Relaxed structures from a DFT study of atomic H adsorbed on Si-terminated CoSi2(111) precovered with 1.3 Co(Cp) per nm²

They can include metastable forms and reference structures, such as a clean host or a free molecule. Learned potentials proposed many of the starting structures, and made any amorphous part.

A slab (C10Co50H11Si96), relaxed in rev-vdW-DF2 with the first 72 atoms held:
167
Lattice="13.1029 0 0 -6.5515 11.3475 0 0 0 27.5" pbc="T T F"
Si 4.368 0 6
Si 10.919 0 6
Si 1.092 1.891 6
Si 7.643 1.891 6
Si -2.184 3.783 6
Si 4.368 3.783 6
Si 1.092 5.674 6
Si 7.643 5.674 6
Si -2.184 7.565 6
Si 4.368 7.565 6
Si -5.46 9.456 6
Si 1.092 9.456 6
Co 2.184 0 6.772
Co 8.735 0 6.772
Co -1.092 1.891 6.772
Co 5.46 1.891 6.772
Co 2.184 3.783 6.772
Co 8.735 3.783 6.772
Co -1.092 5.674 6.772
Co 5.459 5.674 6.772
Co -4.368 7.565 6.772
Co 2.184 7.565 6.772
Co -1.092 9.456 6.772
Co 5.459 9.456 6.772
Si 0 0 7.544
Si 6.551 0 7.544
Si 3.276 1.891 7.544
Si 9.827 1.891 7.544
Si 0 3.783 7.544
Si 6.551 3.783 7.544
Si -3.276 5.674 7.544
Si 3.276 5.674 7.544
Si 0 7.565 7.544
Si 6.551 7.565 7.544
Si -3.276 9.456 7.544
Si 3.276 9.456 7.544
Si 2.184 0 9.088
Si 8.735 0 9.088
Si -1.092 1.891 9.088
Si 5.46 1.891 9.088
Si 2.184 3.783 9.088
Si 8.735 3.783 9.088
Si -1.092 5.674 9.088
Si 5.459 5.674 9.088
Si -4.368 7.565 9.088
Si 2.184 7.565 9.088
Si -1.092 9.456 9.088
Si 5.459 9.456 9.088
Co 0 0 9.861
Co 6.551 0 9.861
Co 3.276 1.891 9.861
Co 9.827 1.891 9.861
Co 0 3.783 9.861
Co 6.551 3.783 9.861
Co -3.276 5.674 9.861
Co 3.276 5.674 9.861
Co 0 7.565 9.861
Co 6.551 7.565 9.861
Co -3.276 9.456 9.861
Co 3.276 9.456 9.861
Si 4.368 0 10.633
Si 10.919 0 10.633
Si 1.092 1.891 10.633
Si 7.643 1.891 10.633
Si -2.184 3.783 10.633
Si 4.368 3.783 10.633
Si 1.092 5.674 10.633
Si 7.643 5.674 10.633
Si -2.184 7.565 10.633
Si 4.368 7.565 10.633
Si -5.46 9.456 10.633
Si 1.092 9.456 10.633
Si 13.092 0.004 12.18
Si 3.271 1.903 12.18
Si 9.828 1.889 12.186
Si 0.006 3.785 12.184
Si 6.562 3.771 12.181
Si -3.275 5.68 12.185
Si 3.273 5.66 12.18
Si 0.005 7.57 12.18
Si 6.567 7.568 12.178
Si -3.284 9.448 12.18
Si 3.269 9.465 12.175
Si 0.013 11.345 12.178
Co 4.368 0 12.895
Co -2.181 3.784 12.94
Co 1.096 5.677 12.948
Co 7.642 5.673 12.948
Co -2.181 7.571 12.949
Co 4.371 7.562 12.891
Co 10.909 -0.001 12.962
Co 1.091 1.89 12.95
Co 7.652 1.877 12.968
Co 4.373 3.784 12.954
Co -5.459 9.462 12.953
Co 1.098 9.464 12.968
Si 2.182 0.005 13.709
Si -1.092 1.895 13.719
Si 5.463 1.889 13.701
Si 2.182 3.783 13.744
Si 8.74 3.783 13.716
Si -1.089 5.677 13.715
Si 5.467 5.67 13.708
Si -4.365 7.564 13.743
Si 2.187 7.563 13.701
Si -1.094 9.457 13.703
Si 5.458 9.457 13.696
Si 8.738 -0.001 13.781
Si 4.36 0.003 15.135
Si 4.38 7.544 15.123
Si 10.925 0.001 15.26
Si 1.087 1.885 15.258
Si 7.649 1.886 15.278
Si -2.182 3.791 15.251
Si 4.363 3.787 15.254
Si 1.09 5.679 15.254
Si 7.636 5.673 15.255
Si -2.178 7.565 15.256
Si 1.087 9.447 15.26
Si -5.457 9.455 15.251
Co 5.418 1.855 16.016
Co 12.01 1.875 16.035
Co 8.717 3.786 16.025
Co -1.085 5.683 16.026
Co 5.42 5.721 16.044
Co 2.242 7.574 16.024
Co 5.438 9.404 16.012
Co -1.111 9.507 16.028
Co -4.309 11.337 16.04
Co 2.164 3.782 16.078
Co -4.359 7.551 16.077
Co 8.739 0.008 16.209
Si 6.544 0.017 16.623
Si 3.292 9.447 16.606
Si 3.251 1.923 16.664
Si 9.851 1.959 16.711
Si -0.025 3.783 16.718
Si 6.536 3.79 16.669
Si 3.246 5.646 16.665
Si -3.264 5.656 16.716
Si 0.004 7.569 16.673
Si 6.59 7.564 16.658
Si -3.287 9.418 16.662
Si -6.54 11.336 16.665
H 2.602 10.683 17.611
Co 4.378 0.003 17.761
Co 4.361 7.597 17.763
C 5.328 0.787 19.444
H 6.157 1.49 19.43
C 3.242 8.086 19.448
H 2.238 8.504 19.445
C 4.467 8.83 19.438
H 4.561 9.913 19.428
H -0.194 10.131 19.432
C -1.118 10.706 19.44
C 3.937 1.125 19.467
H 3.523 2.13 19.503
H 5.56 5.647 19.47
H 2.854 5.874 19.505
C 4.994 6.575 19.473
C 3.568 6.694 19.471
C 5.549 7.894 19.455
H 6.608 8.142 19.477
H -2.693 9.103 19.482
C -2.44 10.161 19.459
H -4.45 11.175 19.474
C -3.365 11.254 19.474

A slab (C10Co50H11Si96), relaxed in rev-vdW-DF2 with the first 72 atoms held:
167
Lattice="13.1029 0 0 -6.5515 11.3475 0 0 0 27.5" pbc="T T F"
Si 4.368 0 6
Si 10.919 0 6
Si 1.092 1.891 6
Si 7.643 1.891 6
Si -2.184 3.783 6
Si 4.368 3.783 6
Si 1.092 5.674 6
Si 7.643 5.674 6
Si -2.184 7.565 6
Si 4.368 7.565 6
Si -5.46 9.456 6
Si 1.092 9.456 6
Co 2.184 0 6.772
Co 8.735 0 6.772
Co -1.092 1.891 6.772
Co 5.46 1.891 6.772
Co 2.184 3.783 6.772
Co 8.735 3.783 6.772
Co -1.092 5.674 6.772
Co 5.459 5.674 6.772
Co -4.368 7.565 6.772
Co 2.184 7.565 6.772
Co -1.092 9.456 6.772
Co 5.459 9.456 6.772
Si 0 0 7.544
Si 6.551 0 7.544
Si 3.276 1.891 7.544
Si 9.827 1.891 7.544
Si 0 3.783 7.544
Si 6.551 3.783 7.544
Si -3.276 5.674 7.544
Si 3.276 5.674 7.544
Si 0 7.565 7.544
Si 6.551 7.565 7.544
Si -3.276 9.456 7.544
Si 3.276 9.456 7.544
Si 2.184 0 9.088
Si 8.735 0 9.088
Si -1.092 1.891 9.088
Si 5.46 1.891 9.088
Si 2.184 3.783 9.088
Si 8.735 3.783 9.088
Si -1.092 5.674 9.088
Si 5.459 5.674 9.088
Si -4.368 7.565 9.088
Si 2.184 7.565 9.088
Si -1.092 9.456 9.088
Si 5.459 9.456 9.088
Co 0 0 9.861
Co 6.551 0 9.861
Co 3.276 1.891 9.861
Co 9.827 1.891 9.861
Co 0 3.783 9.861
Co 6.551 3.783 9.861
Co -3.276 5.674 9.861
Co 3.276 5.674 9.861
Co 0 7.565 9.861
Co 6.551 7.565 9.861
Co -3.276 9.456 9.861
Co 3.276 9.456 9.861
Si 4.368 0 10.633
Si 10.919 0 10.633
Si 1.092 1.891 10.633
Si 7.643 1.891 10.633
Si -2.184 3.783 10.633
Si 4.368 3.783 10.633
Si 1.092 5.674 10.633
Si 7.643 5.674 10.633
Si -2.184 7.565 10.633
Si 4.368 7.565 10.633
Si -5.46 9.456 10.633
Si 1.092 9.456 10.633
Si 6.564 0.004 12.179
Si 3.27 1.902 12.18
Si 9.827 1.887 12.183
Si 0.001 3.784 12.186
Si 6.554 3.768 12.179
Si -3.261 5.679 12.179
Si 3.273 5.669 12.182
Si 0.004 7.571 12.185
Si 6.552 7.574 12.178
Si -3.281 9.452 12.176
Si 3.275 9.455 12.181
Si 6.539 11.344 12.186
Co 4.369 0.001 12.899
Co 1.088 1.889 12.948
Co -2.184 3.783 12.945
Co 4.372 3.782 12.95
Co 1.092 5.677 12.943
Co 7.648 5.673 12.899
Co 4.372 7.56 12.939
Co 7.65 1.885 12.969
Co -2.183 7.572 12.954
Co -5.458 9.457 12.953
Co 1.095 9.467 12.959
Co 4.356 11.345 12.957
Si 2.18 0.003 13.706
Si 5.46 1.893 13.72
Si 12.006 1.886 13.718
Si 2.179 3.783 13.729
Si 8.742 3.784 13.708
Si -1.086 5.675 13.729
Si 5.464 5.672 13.701
Si -4.365 7.569 13.723
Si 2.184 7.564 13.714
Si -1.089 9.461 13.708
Si 5.455 9.455 13.73
Si 2.184 11.345 13.768
Si 4.356 0.001 15.14
Si 7.643 5.676 15.14
Si -2.181 3.787 15.249
Si 4.357 3.792 15.25
Si 4.379 7.533 15.232
Si 1.082 1.889 15.257
Si 7.65 1.883 15.272
Si 1.097 5.679 15.257
Si -2.18 7.563 15.255
Si 1.092 9.45 15.262
Si 7.638 9.453 15.254
Si 4.36 11.343 15.264
Co 5.412 1.841 16.049
Co 11.999 1.886 16.032
Co 2.178 3.792 16.05
Co 8.697 3.832 16.029
Co 5.522 5.661 16.026
Co 2.193 7.576 16.024
Co -1.13 9.501 16.03
Co -4.314 11.336 16.029
Co -1.08 5.679 16.052
Co 8.7 7.5 16.06
Co 5.45 9.461 16.054
Co 8.73 0.01 16.17
Si 6.54 0.001 16.633
Si 6.52 3.732 16.627
Si -3.309 9.404 16.633
Si 0.013 0.005 16.68
Si 3.237 1.92 16.659
Si 9.839 1.952 16.687
Si -0.005 3.778 16.72
Si -3.232 5.663 16.663
Si 3.288 5.684 16.694
Si 0.005 7.579 16.689
Si 6.522 7.591 16.661
Si 3.305 9.405 16.715
H 2.575 10.72 17.585
Co 7.633 5.651 17.759
Co -2.189 11.342 17.764
H 7.712 3.326 19.429
C 7.665 4.412 19.438
H 5.453 4.85 19.424
C 6.478 5.213 19.441
H -1.719 9.07 19.43
C -1.949 10.132 19.447
H -4.203 10.187 19.444
C -3.255 10.719 19.447
C 3.449 0.794 19.464
C 4.849 1.085 19.473
H 2.641 1.522 19.491
H 5.291 2.078 19.472
H 9.838 4.989 19.487
C 8.793 5.291 19.46
C 6.872 6.588 19.465
C 8.302 6.635 19.475
H 6.2 7.443 19.502
H -4.191 7.534 19.477
H 0.092 11.073 19.5
C -0.988 11.193 19.462

A slab (C10Co50H11Si96), relaxed in rev-vdW-DF2 with the first 72 atoms held:
167
Lattice="13.1029 0 0 -6.5515 11.3475 0 0 0 27.5" pbc="T T F"
Si 4.368 0 6
Si 10.919 0 6
Si 1.092 1.891 6
Si 7.643 1.891 6
Si -2.184 3.783 6
Si 4.368 3.783 6
Si 1.092 5.674 6
Si 7.643 5.674 6
Si -2.184 7.565 6
Si 4.368 7.565 6
Si -5.46 9.456 6
Si 1.092 9.456 6
Co 2.184 0 6.772
Co 8.735 0 6.772
Co -1.092 1.891 6.772
Co 5.46 1.891 6.772
Co 2.184 3.783 6.772
Co 8.735 3.783 6.772
Co -1.092 5.674 6.772
Co 5.459 5.674 6.772
Co -4.368 7.565 6.772
Co 2.184 7.565 6.772
Co -1.092 9.456 6.772
Co 5.459 9.456 6.772
Si 0 0 7.544
Si 6.551 0 7.544
Si 3.276 1.891 7.544
Si 9.827 1.891 7.544
Si 0 3.783 7.544
Si 6.551 3.783 7.544
Si -3.276 5.674 7.544
Si 3.276 5.674 7.544
Si 0 7.565 7.544
Si 6.551 7.565 7.544
Si -3.276 9.456 7.544
Si 3.276 9.456 7.544
Si 2.184 0 9.088
Si 8.735 0 9.088
Si -1.092 1.891 9.088
Si 5.46 1.891 9.088
Si 2.184 3.783 9.088
Si 8.735 3.783 9.088
Si -1.092 5.674 9.088
Si 5.459 5.674 9.088
Si -4.368 7.565 9.088
Si 2.184 7.565 9.088
Si -1.092 9.456 9.088
Si 5.459 9.456 9.088
Co 0 0 9.861
Co 6.551 0 9.861
Co 3.276 1.891 9.861
Co 9.827 1.891 9.861
Co 0 3.783 9.861
Co 6.551 3.783 9.861
Co -3.276 5.674 9.861
Co 3.276 5.674 9.861
Co 0 7.565 9.861
Co 6.551 7.565 9.861
Co -3.276 9.456 9.861
Co 3.276 9.456 9.861
Si 4.368 0 10.633
Si 10.919 0 10.633
Si 1.092 1.891 10.633
Si 7.643 1.891 10.633
Si -2.184 3.783 10.633
Si 4.368 3.783 10.633
Si 1.092 5.674 10.633
Si 7.643 5.674 10.633
Si -2.184 7.565 10.633
Si 4.368 7.565 10.633
Si -5.46 9.456 10.633
Si 1.092 9.456 10.633
Si 13.091 0.004 12.18
Si 3.271 1.903 12.18
Si 9.827 1.89 12.186
Si 0.005 3.786 12.184
Si 6.562 3.772 12.181
Si -3.276 5.681 12.185
Si 3.272 5.66 12.179
Si 0.003 7.571 12.18
Si 6.566 7.568 12.177
Si -3.284 9.449 12.18
Si 3.268 9.466 12.175
Si 0.013 11.346 12.178
Co 4.369 0.001 12.895
Co 1.09 1.891 12.949
Co -2.182 3.785 12.94
Co 1.095 5.677 12.947
Co 7.641 5.674 12.948
Co -2.182 7.572 12.95
Co 4.371 7.562 12.89
Co 10.908 0 12.963
Co 7.651 1.878 12.968
Co 4.373 3.784 12.954
Co -5.46 9.461 12.952
Co 1.096 9.465 12.968
Si 2.181 0.006 13.703
Si -1.093 1.895 13.72
Si 5.462 1.89 13.703
Si 2.181 3.784 13.743
Si 8.739 3.783 13.716
Si -1.09 5.677 13.714
Si 5.466 5.671 13.708
Si -4.366 7.565 13.743
Si 2.186 7.564 13.699
Si -1.094 9.458 13.707
Si 5.457 9.457 13.697
Si 8.737 0 13.781
Si 4.359 0.004 15.135
Si 4.379 7.544 15.123
Si 10.924 0.001 15.261
Si 1.084 1.886 15.256
Si 7.646 1.885 15.279
Si -2.184 3.792 15.25
Si 4.362 3.789 15.254
Si 1.088 5.68 15.252
Si 7.635 5.674 15.254
Si -2.179 7.566 15.256
Si -5.46 9.454 15.251
Si 1.083 9.45 15.261
Co 5.416 1.857 16.02
Co 12.008 1.875 16.036
Co 8.717 3.787 16.023
Co -1.087 5.685 16.026
Co 5.419 5.722 16.044
Co 2.24 7.576 16.019
Co 5.436 9.404 16.015
Co -1.114 9.51 16.035
Co -4.312 11.338 16.029
Co 2.161 3.783 16.076
Co 8.741 7.552 16.078
Co 8.737 0.009 16.207
Si 6.541 0.019 16.634
Si 3.289 9.448 16.604
Si 3.245 1.924 16.657
Si 9.848 1.959 16.71
Si -0.028 3.784 16.717
Si 6.537 3.791 16.669
Si 3.243 5.647 16.661
Si -3.266 5.656 16.716
Si 0.004 7.57 16.671
Si 6.587 7.564 16.661
Si -3.293 9.419 16.658
Si -6.539 11.336 16.666
H 2.595 10.681 17.61
Co 4.372 0.008 17.76
Co 4.348 7.592 17.761
H 5.198 2.16 19.436
C 3.21 8.059 19.44
H 2.198 8.459 19.427
C 4.422 8.823 19.438
H -1.59 9.129 19.449
H 4.498 9.908 19.432
C 3.422 0.777 19.454
C 4.805 1.146 19.452
H 2.575 1.46 19.471
H 5.569 5.66 19.473
H 2.86 5.84 19.494
C 4.987 6.578 19.473
C 3.559 6.673 19.463
C 5.52 7.906 19.46
H 6.575 8.171 19.486
H -4.117 10.105 19.467
C -1.868 10.181 19.457
C -3.204 10.696 19.456
H 0.12 11.239 19.487
C -0.967 11.293 19.454

A slab (C10Co50H11Si96), relaxed in rev-vdW-DF2 with the first 72 atoms held:
167
Lattice="13.1029 0 0 -6.5515 11.3475 0 0 0 27.5" pbc="T T F"
Si 4.368 0 6
Si 10.919 0 6
Si 1.092 1.891 6
Si 7.643 1.891 6
Si -2.184 3.783 6
Si 4.368 3.783 6
Si 1.092 5.674 6
Si 7.643 5.674 6
Si -2.184 7.565 6
Si 4.368 7.565 6
Si -5.46 9.456 6
Si 1.092 9.456 6
Co 2.184 0 6.772
Co 8.735 0 6.772
Co -1.092 1.891 6.772
Co 5.46 1.891 6.772
Co 2.184 3.783 6.772
Co 8.735 3.783 6.772
Co -1.092 5.674 6.772
Co 5.459 5.674 6.772
Co -4.368 7.565 6.772
Co 2.184 7.565 6.772
Co -1.092 9.456 6.772
Co 5.459 9.456 6.772
Si 0 0 7.544
Si 6.551 0 7.544
Si 3.276 1.891 7.544
Si 9.827 1.891 7.544
Si 0 3.783 7.544
Si 6.551 3.783 7.544
Si -3.276 5.674 7.544
Si 3.276 5.674 7.544
Si 0 7.565 7.544
Si 6.551 7.565 7.544
Si -3.276 9.456 7.544
Si 3.276 9.456 7.544
Si 2.184 0 9.088
Si 8.735 0 9.088
Si -1.092 1.891 9.088
Si 5.46 1.891 9.088
Si 2.184 3.783 9.088
Si 8.735 3.783 9.088
Si -1.092 5.674 9.088
Si 5.459 5.674 9.088
Si -4.368 7.565 9.088
Si 2.184 7.565 9.088
Si -1.092 9.456 9.088
Si 5.459 9.456 9.088
Co 0 0 9.861
Co 6.551 0 9.861
Co 3.276 1.891 9.861
Co 9.827 1.891 9.861
Co 0 3.783 9.861
Co 6.551 3.783 9.861
Co -3.276 5.674 9.861
Co 3.276 5.674 9.861
Co 0 7.565 9.861
Co 6.551 7.565 9.861
Co -3.276 9.456 9.861
Co 3.276 9.456 9.861
Si 4.368 0 10.633
Si 10.919 0 10.633
Si 1.092 1.891 10.633
Si 7.643 1.891 10.633
Si -2.184 3.783 10.633
Si 4.368 3.783 10.633
Si 1.092 5.674 10.633
Si 7.643 5.674 10.633
Si -2.184 7.565 10.633
Si 4.368 7.565 10.633
Si -5.46 9.456 10.633
Si 1.092 9.456 10.633
Si 13.091 0.004 12.18
Si 3.271 1.903 12.18
Si 9.827 1.89 12.186
Si 0.005 3.786 12.184
Si 6.562 3.772 12.181
Si -3.276 5.68 12.185
Si 3.272 5.66 12.18
Si 0.004 7.571 12.18
Si 6.565 7.568 12.178
Si -3.285 9.449 12.18
Si 3.268 9.466 12.175
Si 0.013 11.346 12.178
Co 4.368 0.001 12.895
Co 1.09 1.891 12.95
Co -2.182 3.785 12.94
Co 1.095 5.678 12.948
Co 7.641 5.674 12.947
Co -2.182 7.571 12.949
Co 4.37 7.563 12.891
Co 10.908 0 12.963
Co 7.65 1.878 12.968
Co 4.373 3.784 12.954
Co -5.46 9.461 12.952
Co 1.097 9.464 12.968
Si 2.181 0.006 13.706
Si -1.093 1.895 13.719
Si 5.462 1.89 13.703
Si 2.181 3.784 13.743
Si 8.739 3.783 13.716
Si -1.09 5.677 13.715
Si 5.466 5.671 13.707
Si -4.366 7.565 13.743
Si 2.186 7.563 13.701
Si -1.095 9.458 13.704
Si 5.457 9.458 13.697
Si 8.737 0 13.781
Si 4.359 0.004 15.135
Si 4.378 7.545 15.123
Si 10.923 0.001 15.261
Si 1.085 1.886 15.257
Si 7.647 1.886 15.279
Si -2.184 3.792 15.251
Si 4.362 3.788 15.254
Si 1.088 5.68 15.253
Si 7.636 5.673 15.253
Si -2.18 7.565 15.255
Si 1.085 9.449 15.261
Si -5.459 9.455 15.251
Co 5.416 1.856 16.021
Co 12.008 1.875 16.035
Co 8.716 3.787 16.025
Co -1.087 5.684 16.026
Co 5.419 5.722 16.041
Co 2.24 7.576 16.024
Co 5.436 9.404 16.014
Co -1.114 9.509 16.029
Co -4.311 11.337 16.035
Co 2.162 3.783 16.076
Co 8.742 7.551 16.078
Co 8.737 0.009 16.207
Si 6.541 0.017 16.628
Si 3.29 9.448 16.608
Si 3.247 1.923 16.662
Si 9.849 1.959 16.71
Si -0.026 3.783 16.717
Si 6.535 3.791 16.669
Si 3.244 5.646 16.663
Si -3.265 5.655 16.717
Si 0.002 7.57 16.672
Si 6.588 7.564 16.657
Si -3.291 9.418 16.657
Si -6.541 11.336 16.666
H 2.59 10.681 17.61
Co 4.373 0.008 17.761
Co 4.352 7.59 17.762
H 5.72 1.873 19.442
H 2.137 8.209 19.445
C 4.306 8.819 19.442
H 4.262 9.906 19.448
C -1.013 10.979 19.447
C 3.656 0.979 19.465
C 5.086 0.99 19.456
H 3.007 1.852 19.5
H 3.086 5.681 19.508
H 5.797 5.802 19.459
C 3.688 6.586 19.47
C 5.117 6.651 19.465
C 3.186 7.925 19.454
C 5.499 8.03 19.45
H 6.517 8.41 19.461
H -2.155 9.041 19.452
C -2.164 10.129 19.45
H -4.359 10.623 19.457
H 0.024 10.651 19.464
C -3.326 10.963 19.46
